Relaxed structures from a DFT study of gaseous SiPh; name: phenylsilicon

They can include metastable forms and fragments. An ion may have rearranged or come apart. Learned potentials proposed many of the starting structures.

The neutral form of SiPh (6 C, 5 H and 1 Si atoms, doublet), relaxed in ωB97X-D3(BJ):
12
pbc="F F F"
Si -0.696 -1.093 -2.949
C 0.587 -1.157 -0.391
C 0.889 -0.689 0.88
C 0.314 0.494 1.332
C -0.558 1.208 0.518
C -0.856 0.734 -0.751
C -0.291 -0.458 -1.234
H 1.035 -2.082 -0.742
H 1.569 -1.242 1.52
H 0.548 0.862 2.326
H -1.003 2.13 0.876
H -1.538 1.293 -1.386

The cation of SiPh (6 C, 5 H and 1 Si atoms, charge +1, singlet), relaxed in ωB97X-D3(BJ):
12
pbc="F F F"
Si -0.523 -1.172 -2.738
C 0.447 -1.088 -0.595
C 0.877 -0.808 0.697
C 0.402 0.338 1.313
C -0.493 1.208 0.668
C -0.925 0.94 -0.61
C -0.456 -0.217 -1.257
H 0.831 -2.001 -1.077
H 1.567 -1.47 1.205
H 0.728 0.57 2.321
H -0.841 2.094 1.186
H -1.615 1.607 -1.113

The anion of SiPh (6 C, 5 H and 1 Si atoms, charge -1, triplet), relaxed in ωB97X-D3(BJ):
12
pbc="F F F"
Si -0.713 -1.11 -3.008
C 0.585 -1.145 -0.392
C 0.89 -0.68 0.88
C 0.322 0.501 1.356
C -0.555 1.2 0.529
C -0.853 0.727 -0.741
C -0.298 -0.464 -1.258
H 1.04 -2.069 -0.741
H 1.577 -1.241 1.509
H 0.558 0.868 2.351
H -1.01 2.123 0.882
H -1.541 1.29 -1.368
